Relaxed point defects in CaNaSb (P-62m)

Each is one defect in a periodic cell, named by the atoms that it adds and removes. Nearby atoms may have rearranged, and its site needn't be the most stable one. Unless it was free, the lattice is the bulk crystal's, which may come from another functional.

Sb in place of one Na atom (Ca18Na17Sb19, charge -3, atomic moments summing to 0.3 μB), loosely relaxed in r2SCAN+rVV10:
54
Lattice="3.9814 -6.896 9.3449 -7.9628 0 9.3449 -3.9814 -6.896 -9.3449" pbc="T T T"
Sb -4.44 -6.922 -6.841
Na -2.079 -6.917 -4.79
Na -4.991 -8.59 -4.515
Na -4.983 -5.214 -4.533
Ca -2.253 -9.838 -2.364
Ca -2.233 -3.929 -2.373
Sb -3.82 -6.883 -2.305
Ca -7.305 -6.902 -2.161
Sb -10.161 -6.879 -0.627
Na -0.975 -12.239 -0.051
Sb -3.934 -11.525 0.028
Sb -7.611 -9.372 0.033
Na -4.742 -8.593 0.012
Na -1.942 -6.893 0.047
Na -4.751 -5.19 0.004
Sb -7.627 -4.433 0.014
Na -1 -1.586 -0.025
Ca -7.234 -6.905 2.216
Ca -6.249 -10.957 2.399
Ca -2.233 -9.918 2.374
Sb -3.898 -6.879 2.361
Ca 0.652 -6.898 2.383
Ca -2.237 -3.884 2.382
Ca -6.255 -2.865 2.387
Sb -7.971 -4.657 4.623
Sb -7.948 -9.18 4.66
Sb -0.08 -9.201 4.686
Na -4.946 -8.588 4.702
Na -2.088 -6.896 4.699
Na -4.962 -5.196 4.705
Sb -0.076 -4.599 4.7
Sb -4.019 -11.506 4.761
Sb -4.024 -2.291 4.762
Ca -2.297 -9.743 7.034
Ca -7.331 -6.905 6.967
Sb -4.022 -6.877 7.044
Ca 0.485 -6.902 6.997
Ca -2.305 -4.075 7.034
Ca -6.245 -11.102 7.147
Ca -6.268 -2.675 7.157
Sb -7.918 -9.248 9.363
Sb 0.016 -9.157 9.369
Na -4.941 -8.583 9.408
Na -2.065 -6.881 9.356
Na -4.95 -5.206 9.415
Sb -7.933 -4.543 9.364
Ca -6.218 -11.584 11.212
Ca -6.21 -2.227 11.204
Sb -3.927 -6.882 11.703
Ca 0.503 -6.903 11.76
Na -5.06 -8.754 13.759
Na -5.061 -5.094 13.835
Na -2.122 -6.899 14.185
Sb -4.46 -6.997 16.099

Sb in place of one Ca atom (Ca17Na18Sb19, charge -1), relaxed in r2SCAN+rVV10:
54
Lattice="3.9814 -6.896 9.3449 -7.9628 0 9.3449 -3.9814 -6.896 -9.3449" pbc="T T T"
Sb -4.13 -6.885 -7.011
Na -4.978 -5.219 -4.671
Na -4.981 -8.543 -4.643
Ca -2.411 -9.749 -2.291
Ca -7.315 -6.879 -2.341
Sb -4.076 -6.859 -2.304
Ca -2.342 -4.047 -2.329
Na -1.941 -6.878 -0.212
Na -0.963 -12.092 -0.026
Sb -4.013 -11.459 0.001
Na -0.972 -1.655 -0.033
Na -9.951 -6.897 0.111
Na -4.96 -5.304 0.224
Na -4.992 -8.429 0.263
Ca -6.3 -10.972 2.32
Ca -2.197 -9.796 2.319
Sb -7.583 -7.578 2.329
Sb -3.297 -6.856 2.327
Ca 0.388 -6.89 2.324
Ca -2.207 -3.962 2.333
Ca -6.346 -2.861 2.325
Na -4.971 -8.44 4.382
Na -4.963 -5.301 4.423
Sb -4.003 -11.452 4.629
Na -9.985 -6.895 4.582
Sb -7.99 -9.273 4.746
Sb 0.056 -9.231 4.709
Sb -7.973 -4.569 4.717
Sb 0.037 -4.55 4.723
Sb -4.003 -2.307 4.693
Na -1.929 -6.896 4.865
Sb -4.051 -6.857 6.947
Ca -6.223 -10.916 6.997
Ca -2.311 -9.811 7.001
Ca -7.238 -6.874 6.96
Ca 0.732 -6.911 7.038
Ca -2.304 -4.024 6.984
Ca -6.342 -2.899 6.957
Sb -7.92 -9.215 9.24
Sb -3.966 -11.465 9.272
Sb -0.014 -9.194 9.348
Na -4.956 -8.558 9.335
Na -2.07 -6.892 9.275
Sb -7.937 -4.546 9.311
Sb -4.012 -2.394 9.267
Na -5.014 -5.278 9.366
Ca -6.209 -11.042 11.669
Sb -3.978 -6.894 11.666
Ca 0.614 -6.901 11.665
Ca -6.315 -2.769 11.674
Na -4.952 -8.556 14.009
Na -2.048 -6.884 14.015
Na -4.989 -5.269 13.993
Sb -3.952 -6.858 16.361

Sb in place of one Ca atom (Ca17Na18Sb19, charge -3), relaxed in r2SCAN+rVV10:
54
Lattice="3.9814 -6.896 9.3449 -7.9628 0 9.3449 -3.9814 -6.896 -9.3449" pbc="T T T"
Sb -4.063 -6.915 -7.006
Na -4.914 -8.595 -4.677
Na -4.959 -5.267 -4.648
Ca -2.337 -9.798 -2.354
Ca -7.267 -6.99 -2.402
Sb -4.04 -6.945 -2.315
Ca -2.433 -4.112 -2.194
Na -1.968 -6.924 -0.172
Na -0.941 -12.161 -0.034
Na -0.923 -1.712 0.004
Sb 0.017 -4.604 0.123
Na -4.999 -8.514 0.18
Na -9.694 -6.859 0.299
Na -5.144 -5.349 0.29
Ca -6.369 -10.97 2.318
Ca -2.261 -9.833 2.315
Sb -3.422 -6.95 2.326
Ca 0.405 -6.935 2.347
Ca -6.209 -2.663 2.274
Sb -7.683 -5.256 2.435
Ca -2.246 -4.049 2.353
Na -5.072 -8.472 4.412
Na -9.769 -6.864 4.448
Na -5.117 -5.296 4.393
Sb -4.003 -11.486 4.502
Sb -3.977 -2.328 4.628
Sb -8.012 -9.36 4.73
Sb 0.054 -9.239 4.723
Sb 0.009 -4.619 4.738
Na -1.978 -6.905 4.825
Sb -7.973 -4.62 5.371
Ca -6.34 -10.976 6.886
Ca -2.336 -9.757 6.861
Sb -4.043 -6.901 6.931
Ca 0.743 -6.943 7.038
Ca -2.35 -4.053 6.989
Ca -7.234 -7.06 7.058
Ca -6.224 -2.872 7.142
Sb -3.971 -11.458 8.75
Sb -7.942 -9.258 9.323
Sb -0.006 -9.198 9.338
Na -4.929 -8.659 9.314
Na -2.085 -6.884 9.264
Na -5.006 -5.315 9.324
Sb -0.001 -4.623 9.299
Sb -3.944 -2.454 9.292
Ca 0.681 -6.892 11.645
Ca -6.431 -10.912 11.662
Sb -4.031 -6.916 11.674
Ca -6.225 -2.908 11.694
Na -2.041 -6.9 14.017
Na -4.997 -5.342 14.05
Na -4.879 -8.705 14.053
Sb -3.924 -6.935 16.397

Sb in place of one Ca atom (Ca17Na18Sb19, charge -2, atomic moments summing to 0.4 μB), relaxed in r2SCAN+rVV10:
54
Lattice="3.9814 -6.896 9.3449 -7.9628 0 9.3449 -3.9814 -6.896 -9.3449" pbc="T T T"
Sb -4.067 -6.905 -7.006
Na -4.929 -8.598 -4.676
Na -4.959 -5.266 -4.658
Ca -7.3 -6.96 -2.364
Ca -2.341 -9.804 -2.341
Sb -4.059 -6.926 -2.314
Ca -2.428 -4.087 -2.234
Na -1.968 -6.93 -0.185
Na -0.951 -12.144 -0.019
Sb -4.001 -2.315 0.006
Na -0.938 -1.702 0.001
Na -5.006 -8.498 0.203
Na -9.802 -6.891 0.222
Na -5.046 -5.336 0.242
Ca -6.368 -10.964 2.326
Ca -2.231 -9.846 2.33
Sb -3.379 -6.958 2.325
Ca 0.395 -6.939 2.333
Ca -2.233 -4.05 2.334
Ca -6.27 -2.802 2.297
Sb -7.551 -5.682 2.387
Na -5.041 -8.472 4.413
Na -5.023 -5.303 4.413
Na -9.866 -6.903 4.523
Sb -4.003 -11.494 4.598
Sb -3.984 -2.331 4.623
Sb -8.001 -9.321 4.737
Sb 0.051 -9.25 4.72
Sb 0.019 -4.613 4.719
Na -1.956 -6.92 4.834
Sb -8.004 -4.533 5.11
Ca -6.359 -10.95 6.925
Ca -2.314 -9.766 6.912
Sb -4.049 -6.888 6.931
Ca -7.256 -6.992 7
Ca -2.34 -4.038 6.999
Ca 0.736 -6.931 7.053
Ca -6.218 -2.877 7.089
Sb -4.005 -11.395 8.957
Sb -7.932 -9.254 9.324
Na -4.978 -8.557 9.305
Na -2.086 -6.898 9.277
Na -4.99 -5.282 9.333
Sb -0.015 -4.616 9.332
Sb -3.959 -2.425 9.286
Sb -7.949 -4.606 9.362
Ca -6.293 -10.968 11.675
Sb -4.028 -6.939 11.679
Ca 0.657 -6.91 11.659
Ca -6.228 -2.874 11.684
Na -2.05 -6.911 14.015
Na -4.978 -5.301 14.043
Na -4.948 -8.575 14.085
Sb -3.923 -6.915 16.406

Na in place of one Sb atom (Ca18Na19Sb17, charge +4), relaxed in r2SCAN+rVV10:
54
Lattice="3.9814 -6.896 9.3449 -7.9628 0 9.3449 -3.9814 -6.896 -9.3449" pbc="T T T"
Sb -3.892 -6.985 -6.996
Na -4.957 -5.229 -4.752
Na -5.039 -8.529 -4.736
Na -2.038 -6.92 -4.545
Ca -2.701 -9.728 -2.578
Ca -7.323 -6.968 -2.367
Sb -4.132 -6.82 -2.358
Ca -2.338 -4.046 -2.381
Na -0.952 -12.384 -0.009
Sb -3.742 -11.33 -0.015
Na -5.009 -8.533 -0.005
Na -10.007 -6.961 -0.005
Na -2.306 -6.767 -0.013
Na -5.132 -5.184 0.004
Na -0.907 -1.835 -0.011
Sb -7.959 -9.182 0.092
Ca -2.38 -4.059 2.313
Ca -6.297 -2.808 2.307
Ca -6.282 -10.893 2.361
Ca -7.33 -6.91 2.389
Sb -4.114 -6.917 2.359
Ca -2.577 -9.753 2.553
Ca 0.809 -6.681 2.554
Sb 0.007 -9.189 4.392
Sb -3.973 -11.566 4.642
Na -2.055 -6.887 4.61
Na -4.87 -5.166 4.625
Sb -0.066 -4.571 4.634
Sb -3.984 -2.296 4.626
Sb -7.91 -4.553 4.651
Na -4.973 -8.568 4.8
Sb -7.96 -9.186 5.18
Ca -6.155 -11.267 6.771
Ca -7.064 -6.596 6.777
Ca -2.31 -9.759 6.967
Ca 0.686 -6.914 6.961
Sb -3.866 -6.801 7.009
Ca -2.353 -3.972 6.976
Ca -6.236 -2.872 6.972
Na -7.991 -9.208 9.015
Sb -4.258 -11.363 9.332
Sb 0.012 -9.198 9.263
Na -4.74 -8.423 9.333
Na -1.927 -6.768 9.346
Na -4.896 -5.171 9.342
Sb -7.953 -4.902 9.336
Ca 0.726 -6.946 11.654
Sb -3.952 -6.763 11.673
Ca -6.276 -2.911 11.723
Ca -6.182 -11.161 11.909
Na -4.934 -8.561 13.936
Na -2.042 -6.979 13.939
Na -4.93 -5.19 14.132
Sb -3.962 -7.025 16.324

Na in place of one Sb atom (Ca18Na19Sb17, charge -2), relaxed in r2SCAN+rVV10:
54
Lattice="3.9814 -6.896 9.3449 -7.9628 0 9.3449 -3.9814 -6.896 -9.3449" pbc="T T T"
Na -3.968 -6.905 -7.028
Sb -3.988 -6.89 -2.512
Ca -2.327 -9.776 -2.381
Ca -7.268 -6.903 -2.386
Ca -2.315 -4.056 -2.385
Na -4.938 -8.557 -0.062
Na -2.065 -6.898 -0.066
Na -4.942 -5.237 -0.057
Na -1.023 -12.022 0.138
Na -9.909 -6.888 0.108
Na -1.017 -1.76 0.114
Ca -6.265 -10.884 2.339
Ca -2.257 -9.894 2.333
Ca -7.422 -6.889 2.32
Sb -3.982 -6.893 2.295
Ca 0.612 -6.894 2.339
Ca -2.253 -3.92 2.319
Ca -6.291 -2.917 2.333
Na -1.011 -12.044 4.523
Na -9.91 -6.902 4.542
Na -1.01 -1.762 4.528
Na -4.949 -5.226 4.634
Sb -4.047 -11.492 4.721
Sb -7.914 -9.242 4.715
Sb 0.031 -9.136 4.724
Na -4.941 -8.567 4.653
Na -2.053 -6.897 4.655
Sb 0.015 -4.661 4.713
Sb -7.925 -4.544 4.713
Sb -4.048 -2.305 4.713
Ca -2.325 -9.777 6.973
Ca -7.277 -6.899 6.967
Sb -3.989 -6.879 6.99
Ca -2.312 -4.046 6.968
Ca -6.292 -10.927 7.09
Ca 0.666 -6.896 7.091
Ca -6.306 -2.889 7.079
Sb -3.931 -11.451 9.302
Sb -0.061 -9.218 9.305
Sb -7.949 -9.129 9.31
Na -4.934 -8.545 9.33
Na -2.075 -6.89 9.333
Na -4.943 -5.236 9.326
Sb -7.968 -4.659 9.292
Sb -0.062 -4.574 9.311
Sb -3.928 -2.323 9.291
Ca -6.21 -10.794 11.69
Sb -3.999 -6.869 11.719
Ca 0.512 -6.901 11.687
Ca -6.226 -3.024 11.681
Na -4.929 -8.53 14.117
Na -2.093 -6.889 14.114
Na -4.942 -5.239 14.11
Sb -4.002 -6.86 16.542

Na in place of one Sb atom (Ca18Na19Sb17, charge -4), relaxed in r2SCAN+rVV10:
54
Lattice="3.9814 -6.896 9.3449 -7.9628 0 9.3449 -3.9814 -6.896 -9.3449" pbc="T T T"
Sb -4.029 -6.958 -7
Na -4.974 -8.573 -4.653
Na -2.056 -6.925 -4.638
Ca -2.292 -9.741 -2.403
Sb -4.081 -6.769 -2.365
Ca -7.292 -6.878 -2.321
Ca -2.304 -4.01 -2.313
Na -2.031 -6.896 -0.056
Na -0.983 -12.096 -0.005
Na -4.881 -8.56 -0.038
Na -10.06 -6.829 -0.014
Na -4.941 -5.194 0.027
Sb -7.939 -4.608 0.012
Sb -3.975 -2.31 0.029
Na -0.992 -1.686 -0.005
Ca -6.296 -10.929 2.3
Ca -2.3 -9.744 2.348
Ca -7.27 -6.908 2.29
Ca 0.69 -6.925 2.346
Sb -4.007 -6.841 2.328
Ca -2.292 -4.053 2.307
Ca -6.29 -2.898 2.323
Sb -7.955 -9.196 4.526
Na -1.008 -12.084 4.603
Na -2.015 -6.893 4.609
Sb 0.02 -4.604 4.644
Sb -4.022 -11.479 4.677
Na -4.963 -8.554 4.682
Na -4.941 -5.175 4.654
Sb -7.972 -4.62 4.657
Sb -3.976 -2.284 4.673
Sb -0.012 -9.193 4.789
Ca -7.232 -6.946 6.945
Ca -6.331 -10.948 6.991
Ca -2.312 -9.813 7.026
Ca 0.644 -6.91 7.01
Sb -3.903 -6.821 6.961
Ca -2.305 -4.02 7.03
Ca -6.312 -2.875 7.03
Na -7.965 -9.194 9.323
Na -4.972 -8.561 9.323
Na -2.044 -6.918 9.335
Na -4.964 -5.26 9.34
Sb -7.95 -4.575 9.318
Sb -0.056 -4.61 9.333
Sb -3.982 -2.282 9.314
Ca -6.306 -2.876 11.639
Ca -6.346 -10.95 11.701
Sb -3.896 -6.88 11.693
Ca 0.646 -6.914 11.652
Na -4.977 -8.598 13.97
Na -2.04 -6.916 14.045
Na -4.927 -5.212 14.028
Sb -4.05 -6.973 16.338

Na in place of one Sb atom (Ca18Na19Sb17, charge +1, atomic moments summing to 0.2 μB), loosely relaxed in r2SCAN+rVV10:
54
Lattice="3.9814 -6.896 9.3449 -7.9628 0 9.3449 -3.9814 -6.896 -9.3449" pbc="T T T"
Sb -3.96 -6.863 -7.005
Na -4.974 -8.547 -4.706
Na -2.043 -6.911 -4.658
Na -4.947 -5.218 -4.666
Ca -2.418 -9.795 -2.504
Ca -7.288 -6.929 -2.334
Sb -3.988 -6.902 -2.344
Ca -2.32 -4.032 -2.327
Na -0.954 -12.186 -0.051
Sb -3.883 -11.43 0.001
Sb -7.954 -9.195 0.003
Na -0.03 -9.209 0.001
Na -4.936 -8.564 0.003
Na -10.015 -6.891 -0.008
Na -4.983 -5.216 -0.016
Na -0.949 -1.702 0
Na -2.112 -6.865 0.061
Ca -6.312 -10.907 2.337
Ca -7.303 -6.918 2.332
Ca -2.35 -4.043 2.323
Ca -6.281 -2.879 2.31
Sb -4.067 -6.857 2.361
Ca -2.417 -9.716 2.51
Ca 0.664 -6.821 2.474
Sb -3.983 -11.525 4.662
Sb -7.968 -9.188 4.681
Sb 0.015 -9.202 4.686
Na -4.973 -8.559 4.707
Na -2.062 -6.891 4.659
Na -4.923 -5.18 4.674
Sb -7.94 -4.588 4.674
Sb -0.037 -4.581 4.668
Sb -3.967 -2.288 4.655
Ca -6.255 -11.055 6.858
Ca -7.236 -6.79 6.862
Ca -2.305 -9.766 7.016
Sb -3.96 -6.865 7.023
Ca 0.686 -6.921 7
Ca -2.33 -3.997 7.011
Ca -6.277 -2.868 7.012
Sb -4.036 -11.481 9.349
Sb 0.01 -9.188 9.338
Na -4.891 -8.567 9.323
Na -2.003 -6.848 9.349
Na -4.958 -5.216 9.348
Sb -7.967 -4.657 9.331
Sb -3.993 -6.883 11.656
Ca 0.698 -6.905 11.666
Ca -6.292 -2.863 11.665
Ca -6.205 -11.015 11.83
Na -4.938 -8.573 13.999
Na -2.046 -6.945 13.971
Na -4.938 -5.22 14.022
Sb -3.974 -6.945 16.323

Na in place of one Sb atom (Ca18Na19Sb17, charge -1, atomic moments summing to 0.2 μB), relaxed in r2SCAN+rVV10:
54
Lattice="3.9814 -6.896 9.3449 -7.9628 0 9.3449 -3.9814 -6.896 -9.3449" pbc="T T T"
Na -3.981 -6.89 -7.032
Sb -3.991 -6.883 -2.497
Ca -2.314 -9.763 -2.38
Ca -7.279 -6.918 -2.38
Ca -2.332 -4.039 -2.38
Na -4.939 -8.554 -0.065
Na -2.066 -6.903 -0.069
Na -4.94 -5.228 -0.05
Na -1.025 -12.009 0.108
Na -9.904 -6.908 0.086
Na -1.007 -1.769 0.09
Ca -6.293 -10.882 2.34
Ca -2.249 -9.874 2.331
Ca -7.368 -6.918 2.322
Sb -3.982 -6.893 2.291
Ca 0.627 -6.918 2.339
Ca -2.287 -3.962 2.323
Ca -6.277 -2.897 2.336
Na -1.017 -12.025 4.56
Na -9.917 -6.922 4.57
Na -4.947 -5.216 4.627
Na -0.992 -1.766 4.568
Sb -4.049 -11.488 4.721
Sb -7.92 -9.24 4.701
Sb 0.028 -9.134 4.722
Na -4.946 -8.56 4.65
Na -2.058 -6.9 4.65
Sb 0.018 -4.658 4.7
Sb -7.945 -4.56 4.688
Sb -4.021 -2.293 4.686
Ca -2.312 -9.763 6.982
Ca -7.28 -6.92 6.969
Sb -3.99 -6.879 6.982
Ca -2.329 -4.037 6.97
Ca -6.307 -10.907 7.082
Ca 0.657 -6.911 7.081
Ca -6.283 -2.885 7.069
Sb -3.951 -11.461 9.331
Sb -0.039 -9.205 9.334
Sb -7.95 -9.131 9.311
Na -4.937 -8.536 9.329
Na -2.082 -6.897 9.328
Na -4.935 -5.238 9.314
Sb -7.965 -4.659 9.3
Sb -0.061 -4.576 9.312
Sb -3.928 -2.327 9.301
Ca -6.249 -10.739 11.69
Sb -3.996 -6.871 11.718
Ca 0.484 -6.875 11.689
Ca -6.176 -3.073 11.682
Na -4.931 -8.529 14.114
Na -2.093 -6.898 14.112
Na -4.931 -5.247 14.123
Sb -3.994 -6.871 16.537

Ca in place of one Sb atom (Ca19Na18Sb17, charge +1, atomic moments summing to 0.4 μB), loosely relaxed in r2SCAN+rVV10:
54
Lattice="3.9814 -6.896 9.3449 -7.9628 0 9.3449 -3.9814 -6.896 -9.3449" pbc="T T T"
Ca -3.981 -6.87 -7.206
Sb -3.984 -6.892 -2.491
Ca -2.339 -9.744 -2.406
Ca -7.244 -6.911 -2.407
Ca -2.337 -4.076 -2.403
Na -1.112 -11.867 -0.115
Na -9.729 -6.903 -0.134
Na -2.061 -6.895 -0.051
Na -4.943 -5.231 -0.056
Na -1.105 -1.911 -0.122
Na -4.943 -8.559 -0.048
Ca -2.298 -9.812 2.333
Ca -7.358 -6.904 2.325
Sb -3.989 -6.883 2.285
Ca -2.29 -3.976 2.325
Ca -6.279 -10.887 2.358
Ca 0.622 -6.896 2.357
Ca -6.274 -2.924 2.351
Na -4.944 -8.559 4.634
Na -2.06 -6.894 4.634
Na -4.945 -5.229 4.628
Na -1.049 -11.974 4.702
Sb -4.036 -11.49 4.71
Sb -7.93 -9.241 4.706
Sb 0.026 -9.143 4.712
Na -9.845 -6.895 4.694
Sb -7.934 -4.556 4.704
Sb 0.022 -4.645 4.703
Sb -4.033 -2.305 4.705
Na -1.051 -1.812 4.689
Ca -2.342 -9.735 6.994
Ca -7.246 -6.911 6.99
Sb -3.99 -6.877 6.967
Ca -2.334 -4.074 6.99
Ca -6.27 -10.879 7.079
Ca 0.613 -6.903 7.079
Ca -6.265 -2.943 7.069
Sb -3.941 -11.441 9.34
Sb -0.068 -9.205 9.338
Sb -7.939 -9.127 9.339
Na -4.92 -8.514 9.308
Na -2.109 -6.89 9.311
Na -4.922 -5.269 9.319
Sb -7.943 -4.667 9.322
Sb -0.069 -4.584 9.34
Sb -3.929 -2.355 9.322
Ca -6.101 -10.584 11.711
Sb -3.988 -6.889 11.748
Ca 0.286 -6.911 11.71
Ca -6.113 -3.203 11.706
Na -4.919 -8.522 14.178
Na -2.103 -6.897 14.176
Na -4.923 -5.268 14.164
Sb -3.994 -6.874 16.599

Ca in place of one Sb atom (Ca19Na18Sb17, charge +3), relaxed in r2SCAN+rVV10:
54
Lattice="3.9814 -6.896 9.3449 -7.9628 0 9.3449 -3.9814 -6.896 -9.3449" pbc="T T T"
Sb -3.895 -6.931 -6.985
Na -5.029 -8.531 -4.746
Na -4.926 -5.223 -4.716
Na -2.013 -6.907 -4.575
Ca -2.756 -9.78 -2.578
Sb -4.074 -6.858 -2.353
Ca -2.34 -3.997 -2.373
Ca -7.282 -6.962 -2.339
Na -1.024 -12.376 0.008
Sb -3.849 -11.397 -0.024
Na -4.98 -8.555 0.011
Na -10.007 -6.929 0.004
Na -2.261 -6.719 0.017
Na -5.063 -5.205 0.004
Na -0.941 -1.763 0.003
Sb -7.96 -9.199 0.098
Ca -6.265 -10.915 2.339
Ca -7.32 -6.883 2.344
Ca -2.382 -4.044 2.321
Ca -6.278 -2.836 2.313
Sb -4.09 -6.935 2.378
Ca -2.446 -9.773 2.483
Ca 0.732 -6.799 2.465
Sb -3.944 -11.561 4.614
Sb 0.002 -9.189 4.579
Na -2.069 -6.904 4.637
Na -4.881 -5.169 4.629
Sb -0.08 -4.596 4.597
Sb -7.932 -4.533 4.619
Sb -3.978 -2.296 4.656
Na -4.977 -8.589 4.796
Sb -7.961 -9.188 5.268
Ca -6.067 -11.307 6.781
Ca -7.088 -6.517 6.796
Ca -2.28 -9.778 6.979
Ca 0.657 -6.933 6.96
Sb -3.913 -6.834 7.025
Ca -2.385 -4.008 7.006
Ca -6.259 -2.833 7.005
Ca -7.972 -9.203 8.82
Sb -4.109 -11.45 9.324
Sb 0 -9.191 9.314
Sb -7.972 -4.722 9.32
Na -4.703 -8.503 9.356
Na -1.964 -6.802 9.35
Na -4.935 -5.197 9.35
Ca 0.706 -6.938 11.668
Sb -3.971 -6.794 11.674
Ca -6.329 -2.905 11.666
Ca -6.232 -11.028 11.812
Na -2.041 -6.981 13.938
Na -4.949 -8.545 13.955
Na -4.949 -5.18 14.099
Sb -3.971 -6.97 16.326

Ca in place of one Sb atom (Ca19Na18Sb17, charge +5), loosely relaxed in r2SCAN+rVV10:
54
Lattice="3.9814 -6.896 9.3449 -7.9628 0 9.3449 -3.9814 -6.896 -9.3449" pbc="T T T"
Sb -3.916 -6.986 -7.043
Na -5.016 -8.477 -4.753
Ca -2.905 -9.673 -2.391
Ca -7.267 -6.949 -2.398
Sb -4.147 -6.703 -2.422
Ca -2.244 -4.045 -2.384
Na -1.086 -12.605 -0.161
Na -10.035 -7.017 -0.05
Na -2.212 -6.759 -0.114
Na -5.013 -5.123 -0.052
Na -0.971 -1.822 -0.056
Na -5.001 -8.457 -0.032
Sb -3.733 -11.319 0.081
Sb -7.928 -9.174 0.081
Ca -0.304 -9.566 0.428
Ca -6.212 -11.013 2.144
Ca -7.223 -6.774 2.135
Sb -4.122 -6.837 2.324
Ca -2.362 -4.003 2.29
Ca -6.258 -2.815 2.272
Ca 0.972 -6.493 2.484
Ca -2.901 -9.673 2.698
Sb 0.009 -9.182 3.68
Na -0.988 -12.03 4.489
Na -1.973 -6.861 4.464
Na -4.833 -5.168 4.623
Sb 0.04 -4.477 4.614
Sb -3.967 -2.28 4.605
Sb -4.103 -11.541 4.714
Sb -7.848 -4.688 4.677
Na -9.816 -7.143 4.916
Na -5.285 -8.577 4.952
Sb -7.959 -9.186 6.726
Ca 0.641 -6.871 6.88
Sb -3.708 -6.816 6.935
Ca -2.372 -3.979 6.912
Ca -6.243 -2.833 6.92
Ca -6.114 -11.508 7.021
Ca -2.401 -9.803 7.012
Ca -6.907 -6.45 7.037
Sb 0.019 -9.158 9.175
Na -4.851 -8.465 9.23
Na -1.895 -6.811 9.297
Na -4.796 -5.155 9.291
Sb -4.128 -11.41 9.383
Sb -7.946 -4.718 9.356
Ca -6.416 -2.869 11.472
Sb -3.881 -6.755 11.613
Ca 0.693 -6.921 11.677
Ca -6.041 -11.402 11.93
Na -4.968 -8.634 13.763
Na -2.072 -6.991 13.928
Na -4.796 -4.931 14.219
Sb -4.059 -7.165 16.212

Ca in place of one Sb atom (Ca19Na18Sb17, charge -1), loosely relaxed in r2SCAN+rVV10:
54
Lattice="3.9814 -6.896 9.3449 -7.9628 0 9.3449 -3.9814 -6.896 -9.3449" pbc="T T T"
Ca -4.005 -6.893 -7.199
Sb -3.994 -6.9 -2.536
Ca -2.349 -9.747 -2.421
Ca -7.25 -6.917 -2.41
Ca -2.342 -4.098 -2.417
Na -1.116 -11.872 -0.054
Na -4.946 -8.56 -0.064
Na -9.749 -6.897 -0.06
Na -2.08 -6.915 -0.067
Na -4.942 -5.247 -0.075
Na -1.112 -1.927 -0.079
Ca -2.256 -9.912 2.335
Ca -7.446 -6.906 2.32
Sb -3.993 -6.896 2.286
Ca -2.252 -3.909 2.322
Ca -6.272 -10.876 2.36
Ca 0.599 -6.902 2.358
Ca -6.28 -2.934 2.351
Na -1.054 -11.98 4.624
Na -4.944 -8.559 4.64
Na -9.849 -6.9 4.614
Na -2.062 -6.895 4.641
Na -4.946 -5.232 4.636
Na -1.066 -1.829 4.627
Sb -4.066 -11.491 4.736
Sb -7.917 -9.257 4.726
Sb 0.028 -9.129 4.736
Sb 0.02 -4.673 4.727
Sb -7.92 -4.545 4.731
Sb -4.065 -2.314 4.733
Ca -2.344 -9.754 6.989
Ca -7.256 -6.913 6.979
Sb -3.992 -6.886 6.987
Ca -2.339 -4.076 6.982
Ca -6.281 -10.896 7.105
Ca 0.62 -6.904 7.103
Ca -6.278 -2.937 7.093
Sb -3.921 -11.438 9.311
Sb -0.094 -9.223 9.311
Sb -7.943 -9.11 9.32
Na -4.928 -8.532 9.34
Na -2.103 -6.892 9.342
Na -4.93 -5.262 9.337
Sb -7.959 -4.699 9.299
Sb -0.097 -4.577 9.32
Sb -3.917 -2.359 9.301
Ca -6.165 -10.707 11.711
Ca 0.368 -6.912 11.714
Ca -6.171 -3.126 11.701
Sb -3.997 -6.883 11.757
Na -4.927 -8.528 14.176
Na -2.11 -6.896 14.177
Na -4.932 -5.266 14.163
Sb -4.006 -6.871 16.623

Ca in place of one Sb atom (Ca19Na18Sb17, charge -3), relaxed in r2SCAN+rVV10:
54
Lattice="3.9814 -6.896 9.3449 -7.9628 0 9.3449 -3.9814 -6.896 -9.3449" pbc="T T T"
Sb -4.008 -7.047 -6.971
Na -4.996 -8.578 -4.635
Na -2.059 -6.928 -4.596
Ca -2.379 -9.74 -2.495
Sb -4.142 -6.739 -2.371
Ca -7.319 -6.887 -2.314
Ca -2.311 -4.009 -2.334
Na -1.013 -12.279 0.034
Sb -3.965 -11.45 -0.003
Ca -0.045 -9.194 0.003
Na -4.874 -8.532 -0.026
Na -10.07 -6.845 -0.001
Na -2.174 -6.765 -0.045
Na -5.007 -5.175 0.028
Sb -3.97 -2.308 0.037
Na -0.97 -1.742 -0.006
Ca -6.289 -10.9 2.314
Ca -7.307 -6.919 2.308
Sb -4.078 -6.806 2.349
Ca -2.289 -4.038 2.318
Ca -6.292 -2.899 2.336
Ca 0.774 -6.863 2.422
Ca -2.398 -9.726 2.461
Sb -7.943 -9.193 4.549
Na -1.01 -12.091 4.575
Na -1.999 -6.88 4.574
Sb 0.017 -4.599 4.645
Sb -4.017 -11.486 4.682
Na -4.95 -8.541 4.725
Na -4.928 -5.171 4.676
Sb -7.958 -4.622 4.675
Sb -3.982 -2.288 4.675
Sb 0.004 -9.195 4.777
Ca -6.307 -11.002 6.933
Ca -7.177 -6.899 6.897
Ca -2.285 -9.809 7.014
Ca 0.635 -6.925 6.999
Sb -3.81 -6.799 6.956
Ca -2.296 -4.004 7.033
Ca -6.304 -2.892 7.029
Na -4.805 -8.513 9.312
Na -1.984 -6.864 9.349
Na -4.953 -5.287 9.337
Sb -7.942 -4.632 9.321
Sb -3.977 -2.29 9.31
Sb -4.012 -11.491 9.36
Ca 0.645 -6.917 11.673
Sb -3.842 -6.839 11.71
Ca -6.27 -2.895 11.652
Ca -6.312 -11.04 11.797
Na -4.953 -8.599 13.956
Na -2.031 -6.918 14.06
Na -4.911 -5.209 14.054
Sb -4.041 -7.007 16.337
